Relaxed point defects in Sc11Ta3O24 (P1)

Each is one defect in a periodic cell, named by the atoms that it adds and removes. Nearby atoms may have rearranged, and its site needn't be the most stable one. Unless it was free, the lattice is the bulk crystal's, which may come from another functional.

Ta in place of one O atom (O71Sc33Ta10, charge +2, atomic moments summing to 0.8 μB), loosely relaxed in r2SCAN:
114
Lattice="-5.4478 1.8824 7.2974 -7.8868 5.6348 -7.3129 -10.2597 -7.5131 0.0063" pbc="T T T"
O -16.692 -0.415 -6.478
Sc -12.826 0.371 -6.044
O -8.998 3.926 -5.844
Sc -15.203 -1.706 -5.672
O -11.242 1.856 -5.432
Ta -7.331 3.025 -5.209
Sc -17.719 0.118 -4.734
Sc -9.881 0.211 -4.702
O -13.698 2.033 -4.58
O -13.627 -0.749 -4.54
O -8.319 1.563 -4.393
Sc -9.689 5.345 -4.426
O -16.241 1.524 -4.215
O -16.165 -1.087 -3.95
O -7.685 4.051 -3.599
Sc -11.888 2.608 -3.545
O -18.808 -0.957 -3.222
O -10.982 -0.982 -3.215
Sc -14.724 0.331 -3.192
Sc -6.907 0.389 -3.245
O -10.484 4.227 -2.852
O -12.834 -3.267 -2.783
O -10.358 1.516 -2.649
O -18.313 1.601 -2.583
Sc -9.048 -2.131 -2.392
O -15.253 -3.675 -2.258
Sc -16.852 -2.116 -2.348
O -12.928 1.06 -2.285
O -5.132 1.003 -2.225
O -12.854 3.833 -2.224
Sc -11.224 -4.577 -2.133
Sc -16.707 2.907 -2.122
Sc -8.845 2.957 -2.147
Ta -3.474 0.178 -1.655
O -14.913 -1.207 -1.594
O -7.047 -1.166 -1.625
Ta -11.296 0.121 -1.592
Ta -19.183 0.174 -1.619
O -7.664 1.429 -1.582
O -12.494 6.314 -1.63
O -15.486 1.383 -1.548
Ta -13.813 -2.749 -1.149
Ta -11.391 4.796 -1.148
O -9.773 -3.515 -0.968
O -15.166 3.93 -1.043
O -7.373 4.001 -0.989
O -17.532 -0.682 -0.926
O -9.656 -0.699 -0.923
Sc -5.924 2.496 -0.863
O -20.15 -1.434 -0.814
O -12.324 -1.405 -0.801
Sc -13.725 2.422 -0.815
O -4.401 -1.44 -0.715
O -12.353 -3.934 -0.378
O -17.857 3.536 -0.438
O -9.949 3.559 -0.424
Sc -23.559 0.014 -0.011
Sc -15.713 -0.019 0.016
Sc -7.851 0.052 -0.011
O -11.654 1.174 0.042
O -3.708 1.159 0.05
O -19.519 1.131 0.07
Sc -15.883 5.204 0.247
O -14.911 -3.641 0.263
O -6.986 -3.495 0.302
O -12.481 3.894 0.286
Sc -18.68 -2.501 0.46
Sc -10.887 -2.519 0.457
O -14.321 1.468 0.836
O -6.452 1.493 0.794
Ta -5.053 -2.543 1.1
O -14.3 -1.205 1.104
O -11.872 6.314 1.051
Sc -12.78 -5.088 1.286
O -6.468 -1.094 1.281
Sc -10.425 2.464 1.267
O -11.319 -6.545 1.422
O -16.89 -1.84 1.368
O -9.123 -1.824 1.389
O -8.973 0.976 1.378
O -16.774 0.954 1.454
Sc -12.826 0.213 1.608
Sc -4.913 0.347 1.603
O -8.691 3.542 1.941
O -11.056 -3.986 1.953
Ta -7.603 -2.655 2.136
Ta -15.251 -2.64 2.057
O -19.408 -1.391 2.084
O -11.616 -1.379 2.062
Sc -7.465 2.039 2.583
O -13.627 -3.638 2.66
O -3.343 1.094 2.737
O -11.269 1.202 2.705
O -11.199 3.955 2.706
Sc -17.6 -0.379 2.823
Sc -9.841 -0.293 2.76
O -16.169 -4.088 2.996
O -13.807 0.851 3.35
O -5.9 0.86 3.353
Sc -11.844 -2.904 3.524
Sc -9.404 4.658 3.543
O -15.58 -1.589 3.674
O -7.702 -1.583 3.705
O -8.648 0.947 4.043
Sc -14.704 -5.245 4.077
O -10.374 -1.439 4.393
O -7.996 3.471 4.699
Sc -6.482 -0.29 4.872
O -12.911 -1.826 4.982
O -12.96 -4.613 5.07
O -15.474 -4.21 5.751
Ta -11.419 -0.842 5.934
O -7.211 1.128 6.311
Sc -13.751 -3.152 6.465

Ta in place of one O atom (O71Sc33Ta10, charge +4, atomic moments summing to 0.8 μB), loosely relaxed in r2SCAN:
114
Lattice="-5.4478 1.8824 7.2974 -7.8868 5.6348 -7.3129 -10.2597 -7.5131 0.0063" pbc="T T T"
Sc -10.841 3.097 -6.854
O -16.739 -0.499 -6.528
O -9.025 3.909 -6.061
Sc -12.802 0.581 -5.985
Sc -15.207 -1.757 -5.762
O -11.034 1.655 -5.334
Ta -7.531 3.063 -5.183
O -11.601 4.224 -5.129
Sc -17.761 0.116 -4.821
Sc -9.958 5.402 -4.751
O -13.694 -0.729 -4.628
O -13.626 2.026 -4.636
O -16.208 1.48 -4.415
O -8.121 1.48 -4.191
O -16.272 -1.156 -4.027
O -6.135 3.484 -3.991
Sc -11.934 2.676 -3.735
Sc -3.988 2.829 -3.613
O -8.759 4.017 -3.588
O -19.184 -0.858 -3.331
O -10.987 -0.942 -3.314
Sc -14.791 0.321 -3.281
Sc -6.838 0.101 -3.159
O -12.828 -3.143 -2.714
O -10.466 1.603 -2.673
O -18.243 1.702 -2.599
Sc -16.406 -2.433 -2.501
O -5.069 1.074 -2.51
Sc -8.953 -2.188 -2.383
O -12.995 1.002 -2.342
Sc -8.731 2.436 -2.217
Sc -11.277 -4.493 -2.107
Sc -16.623 2.997 -2.117
O -12.589 3.838 -2.04
Ta -8.931 5.18 -1.983
O -15.02 -3.801 -1.903
O -14.893 -1.246 -1.693
Ta -11.333 0.096 -1.704
Ta -3.45 0.151 -1.707
O -12.557 6.371 -1.704
O -7.063 -1.294 -1.613
Ta -19.183 0.443 -1.589
O -15.526 1.374 -1.591
O -7.458 1.206 -1.491
O -17.71 -0.931 -1.212
O -7.412 3.922 -1.212
O -9.742 -3.493 -0.958
O -9.634 -0.642 -1.041
Ta -13.746 -2.664 -0.883
Sc -13.692 2.352 -0.858
O -15.123 3.963 -0.938
O -4.415 -1.415 -0.796
Sc -5.734 2.255 -0.78
Ta -11.523 5.022 -0.804
O -12.204 -1.368 -0.71
O -9.893 3.677 -0.7
O -20.139 -1.249 -0.481
O -17.756 3.578 -0.378
O -12.292 -3.898 -0.344
O -11.716 1.212 -0.092
O -3.937 1.153 -0.057
Sc -15.774 -0.063 -0.05
Sc -7.867 -0.134 0.057
O -19.473 1.279 0.071
O -7.017 -3.694 0.297
O -14.78 -3.792 0.472
Sc -10.755 -2.51 0.506
Sc -18.586 -2.544 0.671
O -12.238 3.742 0.715
O -14.328 1.349 0.762
O -11.978 6.226 0.836
O -14.242 -1.368 0.85
O -6.502 1.397 0.866
O -6.385 -1.313 1.018
Sc -10.433 2.378 1.026
O -11.443 -6.467 1.29
Sc -12.921 -4.953 1.298
O -16.821 -1.753 1.298
O -9.003 0.967 1.306
O -8.987 -1.758 1.39
O -16.825 0.95 1.353
Sc -12.78 0.166 1.481
Sc -5.011 0.168 1.596
O -11.093 -3.949 1.984
O -8.951 3.525 1.996
Ta -15.24 -2.658 2.119
Ta -7.384 -2.679 2.065
O -11.544 -1.341 2.076
O -19.37 -1.394 2.153
O -11.259 1.294 2.548
Sc -15.283 1.966 2.505
O -3.507 1.246 2.599
Sc -7.531 2.015 2.556
O -13.615 -3.497 2.803
Sc -17.659 -0.322 2.824
Sc -9.833 -0.269 2.756
O -16.234 -4.097 2.859
O -13.747 0.687 3.267
O -5.975 0.801 3.34
Sc -11.788 -2.773 3.547
O -7.545 -1.669 3.721
O -15.576 -1.578 3.687
O -8.657 0.921 3.985
Sc -14.791 -5.261 4.051
O -10.392 -1.321 4.512
O -7.972 3.496 4.68
Sc -6.496 -0.29 4.935
O -12.998 -4.657 5.102
O -12.805 -1.84 5.09
O -15.521 -4.164 5.681
Ta -11.346 -0.878 6.208
O -7.265 1.19 6.243
Sc -13.784 -3.147 6.462
Sc -15.78 -5.567 7.21

Ta in place of one O atom (O71Sc33Ta10, charge +6, atomic moments summing to 0.7 μB), loosely relaxed in r2SCAN:
114
Lattice="-5.4478 1.8824 7.2974 -7.8868 5.6348 -7.3129 -10.2597 -7.5131 0.0063" pbc="T T T"
Sc -10.849 3.08 -6.855
O -16.734 -0.493 -6.53
Sc -12.805 0.581 -5.988
O -9.018 3.907 -6.038
Sc -15.226 -1.729 -5.731
O -11.048 1.65 -5.337
Ta -7.538 3.058 -5.179
O -11.605 4.217 -5.124
Sc -17.756 0.147 -4.839
Sc -9.977 5.404 -4.789
O -13.707 -0.739 -4.623
O -13.638 2.006 -4.632
O -16.214 1.49 -4.416
O -8.12 1.498 -4.18
O -16.288 -1.135 -4.023
O -6.17 3.522 -3.979
Sc -11.951 2.659 -3.742
Sc -3.99 2.799 -3.577
O -8.853 4.02 -3.543
O -10.994 -0.954 -3.307
O -19.245 -0.903 -3.294
Sc -14.778 0.355 -3.284
Sc -6.821 0.097 -3.143
O -12.85 -3.159 -2.728
O -10.478 1.577 -2.703
O -18.238 1.697 -2.632
Sc -16.333 -2.408 -2.52
O -5.048 1.072 -2.511
Sc -8.956 -2.173 -2.384
O -12.995 1.013 -2.337
Sc -8.761 2.368 -2.247
Sc -11.281 -4.491 -2.116
Sc -16.618 3.007 -2.122
O -12.578 3.838 -2.024
Ta -8.865 5.174 -1.974
O -15.03 -3.808 -1.891
O -14.874 -1.239 -1.692
Ta -11.345 0.082 -1.697
O -12.545 6.364 -1.692
O -7.06 -1.284 -1.608
Ta -19.196 0.497 -1.607
O -15.532 1.378 -1.586
O -7.434 1.239 -1.483
O -17.744 -0.96 -1.278
O -7.465 4 -1.233
O -9.748 -3.48 -0.965
O -9.628 -0.607 -1.049
Ta -13.738 -2.67 -0.872
Sc -13.706 2.348 -0.858
O -15.12 3.971 -0.941
O -4.405 -1.424 -0.799
Sc -5.669 2.216 -0.753
O -9.922 3.72 -0.803
Ta -11.571 5 -0.776
O -12.201 -1.377 -0.707
O -20.142 -1.297 -0.612
O -12.292 -3.903 -0.352
O -17.759 3.566 -0.384
O -11.717 1.218 -0.09
Sc -15.743 -0.04 -0.036
O -3.927 1.14 -0.05
Sc -7.859 -0.134 0.058
O -19.463 1.228 0.081
O -7.009 -3.715 0.3
O -14.774 -3.795 0.477
Sc -10.753 -2.506 0.507
O -12.258 3.75 0.7
Sc -18.525 -2.576 0.8
O -14.329 1.351 0.768
O -11.96 6.208 0.819
O -14.233 -1.37 0.856
O -6.497 1.392 0.874
O -6.374 -1.327 1.004
Sc -10.432 2.329 1.04
O -11.432 -6.462 1.299
Sc -12.918 -4.95 1.296
O -16.813 -1.742 1.29
O -8.993 0.965 1.317
O -8.98 -1.754 1.377
O -16.827 0.947 1.357
Sc -12.78 0.173 1.496
Sc -5.013 0.156 1.607
O -11.103 -3.94 1.981
O -8.951 3.511 1.997
Ta -15.213 -2.651 2.133
Ta -7.385 -2.679 2.054
O -19.392 -1.409 2.118
O -11.535 -1.329 2.075
Sc -15.298 1.963 2.513
O -3.503 1.245 2.6
O -11.246 1.3 2.556
Sc -7.512 2 2.57
O -16.241 -4.082 2.846
O -13.616 -3.504 2.815
Sc -17.661 -0.308 2.832
Sc -9.814 -0.286 2.767
O -13.742 0.71 3.274
O -5.958 0.811 3.348
Sc -11.792 -2.744 3.536
O -7.543 -1.668 3.711
O -15.576 -1.57 3.683
Sc -14.793 -5.248 4.039
O -8.616 0.891 4.004
O -10.392 -1.322 4.515
O -7.967 3.482 4.673
Sc -6.535 -0.274 4.923
O -13 -4.634 5.099
O -12.808 -1.829 5.091
Ta -8.882 2.011 5.597
O -15.52 -4.161 5.676
Ta -11.35 -0.877 6.213
O -7.253 1.194 6.268
Sc -13.803 -3.117 6.458
Sc -15.774 -5.544 7.2

Ta in place of one O atom (O71Sc33Ta10, charge -2, atomic moments summing to 0.9 μB), loosely relaxed in r2SCAN:
114
Lattice="-5.4478 1.8824 7.2974 -7.8868 5.6348 -7.3129 -10.2597 -7.5131 0.0063" pbc="T T T"
O -16.692 -0.391 -6.516
Sc -12.95 0.629 -6.178
Sc -15.261 -1.725 -5.737
O -9.422 3.699 -5.54
O -11.21 1.772 -5.329
Ta -7.508 3.004 -5.228
Sc -17.651 0.271 -4.801
O -13.74 -0.755 -4.651
Sc -9.635 5.6 -4.565
O -13.862 1.667 -4.506
O -8.377 1.508 -4.29
Ta -11.419 3.707 -4.346
O -16.27 1.688 -4.205
O -16.22 -1.098 -3.98
O -7.634 4.021 -3.588
Sc -12.108 1.578 -3.426
O -18.755 -0.83 -3.276
O -11.252 -0.597 -3.348
Sc -14.889 0.314 -3.227
Sc -6.894 0.334 -3.22
O -12.831 -3.167 -2.805
O -10.297 4.51 -2.825
O -18.371 1.684 -2.55
Sc -8.809 -2.249 -2.35
O -12.542 3.55 -2.376
Sc -16.831 -2.185 -2.336
O -5.081 1.069 -2.344
Sc -16.678 2.935 -2.317
Sc -11.213 -4.513 -2.153
O -15.231 -3.702 -2.214
O -10.345 1.588 -2.217
Sc -8.819 2.93 -2.129
O -13.189 0.74 -1.931
O -7.052 -1.205 -1.747
Ta -19.188 0.207 -1.653
Ta -3.374 0.199 -1.686
O -12.515 6.239 -1.694
O -14.983 -1.265 -1.566
O -7.599 1.424 -1.588
O -15.613 1.385 -1.545
Ta -11.3 0.09 -1.41
O -15.066 3.965 -1.169
Ta -13.77 -2.728 -1.124
Ta -11.345 4.798 -1.149
O -9.697 -3.59 -0.964
Ta -5.853 -2.647 -1.002
O -9.661 -0.892 -0.996
O -4.363 -1.354 -0.882
O -17.596 -0.761 -0.931
O -7.338 3.972 -0.935
Sc -13.765 2.415 -0.818
Sc -5.812 2.386 -0.829
O -20.218 -1.361 -0.677
O -12.273 -1.491 -0.65
O -12.308 -3.984 -0.462
O -17.664 3.519 -0.526
O -9.942 3.605 -0.382
Sc -7.909 -0.002 -0.078
Sc -15.783 -0.001 -0.014
O -19.548 1.175 0.015
O -3.827 1.233 -0.03
O -11.692 1.212 0.133
O -12.569 3.958 0.234
Sc -16.25 5.053 0.167
O -6.928 -3.735 0.344
O -14.811 -3.648 0.327
Sc -18.673 -2.477 0.464
Sc -10.653 -2.503 0.494
O -6.46 -1.219 0.694
O -14.331 1.447 0.807
O -6.462 1.406 0.79
O -14.317 -1.161 1.083
O -12.179 6.405 1.112
Sc -12.88 -4.956 1.228
O -11.338 -6.411 1.25
O -16.883 1.029 1.33
O -9.003 0.991 1.31
Sc -10.427 2.47 1.309
O -16.907 -1.764 1.394
O -8.902 -1.792 1.361
Sc -4.911 0.086 1.556
Sc -12.798 0.197 1.629
O -11.096 -3.921 1.959
O -8.707 3.56 1.955
Ta -15.251 -2.555 2.081
Ta -7.083 -2.528 2.063
O -19.483 -1.398 2.08
O -11.504 -1.337 2.05
Sc -15.333 2.025 2.478
Sc -7.444 2.04 2.499
O -3.361 1.261 2.631
O -11.288 4.012 2.613
O -13.619 -3.476 2.738
O -11.262 1.204 2.711
Sc -9.704 -0.338 2.785
Sc -17.722 -0.23 2.771
O -16.178 -4.044 2.911
O -13.86 0.776 3.311
O -5.912 0.896 3.298
Sc -11.775 -2.754 3.553
O -7.746 -1.46 3.584
Sc -9.467 4.635 3.562
O -15.559 -1.496 3.692
O -8.653 1.082 3.941
Sc -14.746 -5.23 3.983
O -10.4 -1.296 4.482
Sc -6.209 -0.573 4.616
O -7.961 3.555 4.675
O -13.007 -4.731 5.062
O -12.788 -1.837 5.107
O -15.474 -4.2 5.651
Sc -13.651 -3.198 6.444
O -7.255 1.165 6.391
Sc -15.734 -5.542 7.155

Ta in place of one Sc atom (O72Sc32Ta10, charge +2), loosely relaxed in r2SCAN:
114
Lattice="-5.4478 1.8824 7.2974 -7.8868 5.6348 -7.3129 -10.2597 -7.5131 0.0063" pbc="T T T"
Sc -10.841 3.113 -6.863
O -16.748 -0.481 -6.516
Sc -12.838 0.602 -6.019
Sc -15.212 -1.708 -5.751
O -9.112 3.893 -5.807
O -11.094 1.675 -5.337
Ta -7.395 2.947 -5.213
O -11.499 4.298 -5.169
Sc -17.709 0.145 -4.731
O -13.686 -0.698 -4.626
O -13.615 2.095 -4.645
Ta -9.804 5.277 -4.49
O -16.152 1.482 -4.384
O -8.307 1.498 -4.382
O -16.216 -1.148 -3.992
Sc -11.883 2.721 -3.69
O -7.823 4.111 -3.659
O -18.991 -0.964 -3.308
O -11.02 -0.928 -3.267
Sc -14.751 0.34 -3.242
Sc -6.905 0.311 -3.197
O -12.839 -3.224 -2.792
O -10.402 4.419 -2.802
O -18.272 1.568 -2.663
O -10.424 1.65 -2.581
Sc -16.796 -2.184 -2.361
Sc -8.976 -2.16 -2.378
O -12.97 1.052 -2.299
Sc -11.23 -4.555 -2.151
O -15.253 -3.692 -2.242
O -5.129 0.984 -2.237
O -12.793 3.862 -2.184
Sc -16.7 2.938 -2.142
Sc -8.873 2.975 -2.088
O -12.533 6.358 -1.681
O -14.914 -1.207 -1.63
O -7.048 -1.209 -1.603
Ta -19.189 0.191 -1.616
Ta -11.311 0.17 -1.636
Ta -3.455 0.166 -1.628
O -15.519 1.405 -1.589
O -7.681 1.42 -1.582
Ta -13.789 -2.716 -1.13
O -9.757 -3.533 -0.978
O -17.532 -0.713 -1.03
O -9.667 -0.707 -0.974
O -15.22 3.998 -0.983
O -7.379 3.98 -0.987
Ta -11.473 4.883 -1.001
Sc -13.768 2.443 -0.855
Sc -5.911 2.444 -0.857
O -20.152 -1.364 -0.762
O -12.304 -1.389 -0.777
O -4.44 -1.405 -0.734
O -12.333 -3.933 -0.392
O -17.794 3.58 -0.407
O -10.01 3.622 -0.387
Sc -15.74 -0.013 -0.02
Sc -7.879 -0.015 -0.004
O -19.491 1.188 0.023
O -11.622 1.17 0.043
O -3.732 1.144 0.076
O -14.88 -3.671 0.266
O -7.004 -3.654 0.269
O -12.585 3.842 0.325
Sc -18.687 -2.5 0.466
Sc -10.815 -2.504 0.459
O -14.312 1.407 0.785
O -6.437 1.427 0.791
O -11.906 6.18 0.874
O -14.294 -1.239 1.055
O -6.436 -1.205 1.1
Sc -12.825 -5.036 1.268
Sc -10.406 2.435 1.287
O -16.899 -1.814 1.356
O -9.03 -1.824 1.376
O -16.84 0.971 1.372
O -8.964 0.961 1.4
O -11.373 -6.639 1.46
Sc -12.788 0.178 1.57
Sc -4.949 0.168 1.554
O -11.083 -4.012 1.932
O -8.685 3.535 1.947
Ta -15.268 -2.626 2.046
Ta -7.389 -2.634 2.059
O -19.431 -1.378 2.076
O -11.561 -1.397 2.088
Sc -15.319 1.996 2.529
Sc -7.436 2.009 2.556
O -13.632 -3.634 2.661
O -11.238 1.197 2.712
O -11.213 4.031 2.704
Sc -17.667 -0.298 2.778
Sc -9.796 -0.331 2.793
O -3.277 1.088 2.759
O -16.173 -4.104 2.963
O -13.77 0.776 3.326
O -5.869 0.786 3.303
Sc -11.844 -2.899 3.55
Sc -9.397 4.664 3.555
O -15.537 -1.598 3.671
O -7.679 -1.625 3.695
Sc -14.719 -5.247 4.052
O -8.547 0.909 4.069
O -10.415 -1.369 4.51
O -8.011 3.492 4.719
Sc -6.593 -0.247 4.901
O -12.959 -4.591 5.035
O -12.833 -1.804 5.046
O -15.5 -4.217 5.709
Ta -11.37 -0.853 6.146
O -7.252 1.149 6.368
Sc -13.738 -3.166 6.459
Sc -5.451 1.891 7.235

Ta in place of one Sc atom (O72Sc32Ta10, charge +1, atomic moments summing to 0.8 μB), loosely relaxed in r2SCAN:
114
Lattice="-5.4478 1.8824 7.2974 -7.8868 5.6348 -7.3129 -10.2597 -7.5131 0.0063" pbc="T T T"
Sc -10.841 3.117 -6.864
O -16.739 -0.491 -6.521
Sc -12.83 0.603 -6.009
O -9.069 3.868 -5.906
Sc -15.199 -1.716 -5.761
O -11.09 1.669 -5.344
Ta -7.407 2.945 -5.255
O -11.496 4.291 -5.193
Sc -17.709 0.122 -4.744
O -13.675 -0.699 -4.623
O -13.612 2.104 -4.64
Ta -9.762 5.228 -4.471
O -16.148 1.471 -4.406
O -8.32 1.508 -4.369
O -16.201 -1.15 -3.999
Sc -11.856 2.773 -3.701
O -7.84 4.128 -3.692
O -18.955 -0.966 -3.281
O -11.01 -0.928 -3.267
Sc -14.752 0.338 -3.247
Sc -6.907 0.333 -3.21
O -12.841 -3.218 -2.776
O -18.269 1.586 -2.652
O -10.463 4.458 -2.743
O -10.436 1.663 -2.566
Sc -16.815 -2.171 -2.372
Sc -8.982 -2.157 -2.381
O -12.978 1.03 -2.285
O -15.26 -3.679 -2.239
O -5.132 1.004 -2.239
O -12.85 3.866 -2.211
Sc -11.236 -4.554 -2.126
Sc -16.71 2.952 -2.13
Sc -8.897 2.991 -2.12
O -12.553 6.358 -1.67
O -14.909 -1.201 -1.635
O -7.052 -1.199 -1.613
Ta -19.178 0.187 -1.621
Ta -11.316 0.172 -1.635
Ta -3.454 0.169 -1.631
O -15.526 1.409 -1.598
O -7.693 1.431 -1.588
Ta -13.797 -2.711 -1.115
O -9.761 -3.529 -0.972
O -17.511 -0.697 -1.025
O -9.665 -0.707 -0.979
O -15.232 3.989 -0.981
O -7.382 3.994 -1.003
Ta -11.442 4.884 -1.012
Sc -13.771 2.448 -0.871
Sc -5.93 2.456 -0.863
O -12.299 -1.391 -0.768
O -4.445 -1.397 -0.74
O -20.13 -1.349 -0.734
O -12.346 -3.931 -0.374
O -17.805 3.59 -0.398
O -9.96 3.623 -0.353
Sc -15.734 -0.012 -0.024
Sc -7.878 -0.007 -0.013
O -19.48 1.194 0.026
O -11.61 1.16 0.05
O -3.728 1.147 0.075
O -14.904 -3.667 0.264
O -7.017 -3.654 0.269
O -12.577 3.814 0.315
Sc -18.692 -2.517 0.476
Sc -10.818 -2.51 0.471
O -14.308 1.404 0.779
O -6.438 1.423 0.784
O -11.882 6.179 0.891
O -14.292 -1.25 1.041
O -6.432 -1.214 1.083
Sc -12.81 -5.067 1.296
Sc -10.405 2.44 1.29
O -16.9 -1.82 1.366
O -9.034 -1.823 1.379
O -16.835 0.965 1.375
O -8.964 0.958 1.397
O -11.364 -6.643 1.453
Sc -12.786 0.175 1.567
Sc -4.929 0.174 1.557
O -11.071 -4.014 1.942
O -8.682 3.53 1.974
Ta -15.266 -2.639 2.052
Ta -7.387 -2.633 2.064
O -19.425 -1.384 2.089
O -11.565 -1.399 2.094
Sc -15.315 1.996 2.521
Sc -7.437 1.997 2.554
O -13.62 -3.617 2.653
O -11.244 1.194 2.713
O -11.224 4.02 2.704
Sc -17.661 -0.308 2.785
Sc -9.796 -0.331 2.795
O -3.292 1.093 2.763
O -16.161 -4.127 2.948
O -13.771 0.775 3.32
O -5.886 0.768 3.298
Sc -11.845 -2.903 3.557
Sc -9.411 4.661 3.568
O -15.546 -1.606 3.677
O -7.698 -1.621 3.694
Sc -14.716 -5.283 4.063
O -8.581 0.929 4.054
O -10.425 -1.357 4.519
O -8.01 3.503 4.725
Sc -6.555 -0.272 4.911
O -12.953 -4.587 5.038
O -12.839 -1.799 5.049
O -15.504 -4.215 5.713
Ta -11.382 -0.841 6.158
O -7.256 1.156 6.338
Sc -13.744 -3.173 6.454
Sc -5.456 1.868 7.246
